Relaxed surfaces of Y6MoO12 (R-3)

Miller indices refer to the conventional cell with roughly a = 9.7 Å, c = 9.3 Å. A slab's termination, or an adsorbate's site, needn't be the most stable one. Unless it was free, the lattice is the bulk crystal's, which may come from another functional.

A (0001) slab with H added as an adsorbate (1 H, 3 Mo, 36 O and 18 Y atoms, net moment 1 μB), relaxed in r2SCAN with the first 19 atoms held:
58
Lattice="9.7502 0 0 4.8751 8.4439 0 0 0 23.6071" pbc="T T F"
O 1.603 0.387 6.516
O 8.603 1.207 6.516
O 4.39 6.864 6.522
O 10.949 4.087 6.83
O 7.8 5.363 6.831
O 10.472 7.447 6.838
Mo 9.744 0.009 7.32
Y 8.91 3.523 7.301
Y 11.995 5.978 7.314
Y 8.313 7.415 7.315
Y 6.388 0.906 7.714
Y 2.454 2.465 7.718
Y 5.76 5.08 7.717
O 4.101 1.013 7.987
O 6.823 3.058 7.989
O 3.679 4.389 7.993
O 6.04 7.221 8.541
O 10.217 1.604 8.554
O 12.981 8.052 8.551
O 9.125 4.134 9.506
O 11.36 5.84 9.5
O 8.78 6.921 9.5
O 6.118 1.176 9.916
O 2.811 2.547 9.918
O 5.657 4.734 9.905
Y 4.035 0.697 10.299
Y 7.101 3.168 10.347
Y 3.453 4.584 10.342
Mo 9.76 5.624 10.56
Y 10.551 2.096 10.777
Y 6.285 6.68 10.771
Y 12.384 8.108 10.771
O 2.05 0.269 11.2
O 8.464 1.652 11.2
O 4.08 6.54 11.196
O 10.761 4.334 11.595
O 8.161 5.439 11.603
O 10.39 7.101 11.62
O 4.384 1.103 12.552
O 6.549 3.302 12.589
O 3.785 4.07 12.584
O 10.481 1.802 13.1
O 6.063 6.859 13.113
O 12.666 8.205 13.119
Y 2.371 0.343 13.411
Y 8.212 1.931 13.403
Y 3.977 6.214 13.394
Mo 4.828 2.666 13.643
Y 11.19 3.823 13.811
Y 7.522 5.286 13.804
Y 10.584 7.722 13.819
O 9.033 3.814 14.308
O 11.701 5.89 14.297
O 8.539 7.181 14.307
O 6.065 1.613 14.538
O 3.164 2.402 14.518
O 5.373 4.538 14.765
H 5.21 4.396 15.703

A (0001) slab with H added as an adsorbate (1 H, 3 Mo, 36 O and 18 Y atoms, net moment 1 μB), relaxed in r2SCAN with the first 19 atoms held:
58
Lattice="9.7502 0 0 4.8751 8.4439 0 0 0 23.6071" pbc="T T F"
O 1.603 0.387 6.516
O 8.603 1.207 6.516
O 4.39 6.864 6.522
O 10.949 4.087 6.83
O 7.8 5.363 6.831
O 10.472 7.447 6.838
Mo 9.744 0.009 7.32
Y 8.91 3.523 7.301
Y 11.995 5.978 7.314
Y 8.313 7.415 7.315
Y 6.388 0.906 7.714
Y 2.454 2.465 7.718
Y 5.76 5.08 7.717
O 4.101 1.013 7.987
O 6.823 3.058 7.989
O 3.679 4.389 7.993
O 6.04 7.221 8.541
O 10.217 1.604 8.554
O 12.981 8.052 8.551
O 9.111 4.126 9.519
O 8.641 6.984 9.519
O 11.47 5.909 9.565
O 6.138 1.153 9.919
O 2.819 2.531 9.938
O 5.647 4.729 9.892
Y 7.102 3.167 10.342
Y 4.063 0.684 10.363
Y 3.449 4.587 10.39
Mo 9.753 5.639 10.542
Y 6.407 6.698 10.58
Y 12.396 8.051 10.749
Y 10.555 2.115 10.791
O 8.474 1.643 11.217
O 4.253 6.577 11.348
O 2.03 0.224 11.373
O 10.783 4.3 11.591
O 7.995 5.423 11.604
O 10.324 7.202 11.577
O 4.398 1.281 12.588
O 6.486 3.197 12.581
O 3.669 4.08 12.63
O 10.476 1.869 13.146
O 12.589 8.218 13.104
Y 8.219 1.887 13.393
Y 2.424 0.529 13.515
Y 3.875 6.227 13.493
Y 7.509 5.231 13.738
Y 10.512 7.788 13.749
Mo 4.874 2.846 13.804
Y 11.141 3.897 13.759
O 8.462 7.179 14.161
O 5.741 7.289 14.218
O 8.962 3.848 14.291
O 11.625 5.949 14.299
O 5.974 1.64 14.643
O 3.241 2.472 14.628
O 5.38 4.458 14.564
H 6.005 7.063 15.116

A (0001) slab with H added as an adsorbate (1 H, 3 Mo, 36 O and 18 Y atoms, net moment 1 μB), relaxed in r2SCAN with the first 19 atoms held:
58
Lattice="9.7502 0 0 4.8751 8.4439 0 0 0 23.6071" pbc="T T F"
O 1.603 0.387 6.516
O 8.603 1.207 6.516
O 4.39 6.864 6.522
O 10.949 4.087 6.83
O 7.8 5.363 6.831
O 10.472 7.447 6.838
Mo 9.744 0.009 7.32
Y 8.91 3.523 7.301
Y 11.995 5.978 7.314
Y 8.313 7.415 7.315
Y 6.388 0.906 7.714
Y 2.454 2.465 7.718
Y 5.76 5.08 7.717
O 4.101 1.013 7.987
O 6.823 3.058 7.989
O 3.679 4.389 7.993
O 6.04 7.221 8.541
O 10.217 1.604 8.554
O 12.981 8.052 8.551
O 9.125 4.041 9.542
O 11.443 5.902 9.531
O 8.731 6.961 9.533
O 6.139 1.172 9.892
O 2.795 2.546 9.909
O 5.65 4.735 9.913
Y 4.055 0.71 10.326
Y 7.112 3.162 10.345
Y 3.429 4.581 10.344
Mo 9.748 5.637 10.546
Y 12.366 8.025 10.649
Y 10.516 2.135 10.754
Y 6.307 6.692 10.756
O 2.044 0.293 11.233
O 8.444 1.572 11.289
O 4.087 6.528 11.308
O 10.794 4.309 11.593
O 8.072 5.447 11.604
O 10.448 7.238 11.619
O 4.408 1.257 12.559
O 6.521 3.255 12.573
O 3.731 3.967 12.582
H 13.879 8.341 12.941
O 10.481 1.815 13.174
O 6.05 6.932 13.203
Y 2.4 0.39 13.403
O 13.027 8.215 13.397
Y 8.189 2.068 13.468
Y 4.071 5.984 13.488
Mo 4.871 2.763 13.781
Y 11.173 3.857 13.753
Y 7.526 5.361 13.766
Y 10.598 7.732 13.763
O 11.735 5.916 14.231
O 9.035 3.891 14.295
O 8.609 7.229 14.26
O 6.084 1.558 14.536
O 3.287 2.417 14.632
O 5.37 4.367 14.603

A (0001) slab with H added as an adsorbate (1 H, 3 Mo, 36 O and 18 Y atoms, net moment 1 μB), relaxed in r2SCAN with the first 19 atoms held:
58
Lattice="9.7502 0 0 4.8751 8.4439 0 0 0 23.6071" pbc="T T F"
O 1.603 0.387 6.516
O 8.603 1.207 6.516
O 4.39 6.864 6.522
O 10.949 4.087 6.83
O 7.8 5.363 6.831
O 10.472 7.447 6.838
Mo 9.744 0.009 7.32
Y 8.91 3.523 7.301
Y 11.995 5.978 7.314
Y 8.313 7.415 7.315
Y 6.388 0.906 7.714
Y 2.454 2.465 7.718
Y 5.76 5.08 7.717
O 4.101 1.013 7.987
O 6.823 3.058 7.989
O 3.679 4.389 7.993
O 6.04 7.221 8.541
O 10.217 1.604 8.554
O 12.981 8.052 8.551
O 9.132 4.048 9.521
O 11.421 5.882 9.528
O 8.688 6.961 9.536
O 6.138 1.181 9.905
O 2.812 2.546 9.915
O 5.648 4.733 9.908
Y 4.058 0.708 10.34
Y 7.111 3.179 10.331
Y 3.429 4.587 10.344
Mo 9.745 5.633 10.517
Y 10.528 2.124 10.725
Y 6.343 6.686 10.724
Y 12.375 8.073 10.729
O 2.036 0.292 11.227
O 4.114 6.552 11.232
O 8.455 1.637 11.256
O 10.821 4.289 11.589
O 8.07 5.376 11.588
O 10.397 7.208 11.596
O 4.387 1.183 12.603
O 6.442 3.209 12.586
O 3.713 4.107 12.626
O 10.486 1.792 13.174
O 6.072 6.888 13.166
O 12.656 8.171 13.218
Y 2.382 0.364 13.395
Y 8.221 1.906 13.414
Y 4.052 6.247 13.379
Y 11.177 3.778 13.688
Y 10.473 7.968 13.669
Mo 4.891 2.902 13.827
Y 7.553 5.311 13.758
O 9.045 3.823 14.267
O 8.572 7.19 14.296
O 6.006 1.663 14.63
O 3.256 2.469 14.582
O 11.702 5.896 14.573
O 5.365 4.451 14.66
H 11.567 5.894 15.525

A (0001) slab (3 Mo, 36 O and 18 Y atoms), relaxed in r2SCAN with the first 19 atoms held:
57
Lattice="9.7502 0 0 4.8751 8.4439 0 0 0 23.6071" pbc="T T F"
O 1.603 0.387 6.516
O 8.603 1.207 6.516
O 4.39 6.864 6.522
O 10.949 4.087 6.83
O 7.8 5.363 6.831
O 10.472 7.447 6.838
Mo 9.744 0.009 7.32
Y 8.91 3.523 7.301
Y 11.995 5.978 7.314
Y 8.313 7.415 7.315
Y 6.388 0.906 7.714
Y 2.454 2.465 7.718
Y 5.76 5.08 7.717
O 4.101 1.013 7.987
O 6.823 3.058 7.989
O 3.679 4.389 7.993
O 6.04 7.221 8.541
O 10.217 1.604 8.554
O 12.981 8.052 8.551
O 9.12 4.145 9.496
O 11.354 5.84 9.508
O 8.766 6.927 9.51
O 6.133 1.171 9.906
O 2.805 2.552 9.91
O 5.659 4.732 9.906
Y 4.05 0.724 10.336
Y 7.102 3.161 10.337
Y 3.452 4.581 10.342
Mo 9.744 5.633 10.554
Y 10.56 2.099 10.775
Y 6.286 6.684 10.766
Y 12.385 8.104 10.77
O 2.054 0.269 11.196
O 8.478 1.651 11.203
O 4.08 6.534 11.202
O 10.721 4.339 11.602
O 8.135 5.426 11.601
O 10.373 7.116 11.613
O 4.392 1.211 12.552
O 6.506 3.217 12.557
O 3.703 4.044 12.568
O 10.511 1.808 13.122
O 6.059 6.874 13.117
O 12.666 8.208 13.121
Y 2.41 0.357 13.389
Y 8.224 1.916 13.394
Y 3.977 6.189 13.393
Mo 4.87 2.819 13.787
Y 11.172 3.852 13.794
Y 7.494 5.289 13.796
Y 10.578 7.743 13.807
O 9.015 3.818 14.272
O 11.689 5.902 14.275
O 8.54 7.177 14.279
O 6.009 1.615 14.587
O 3.261 2.435 14.59
O 5.347 4.403 14.593
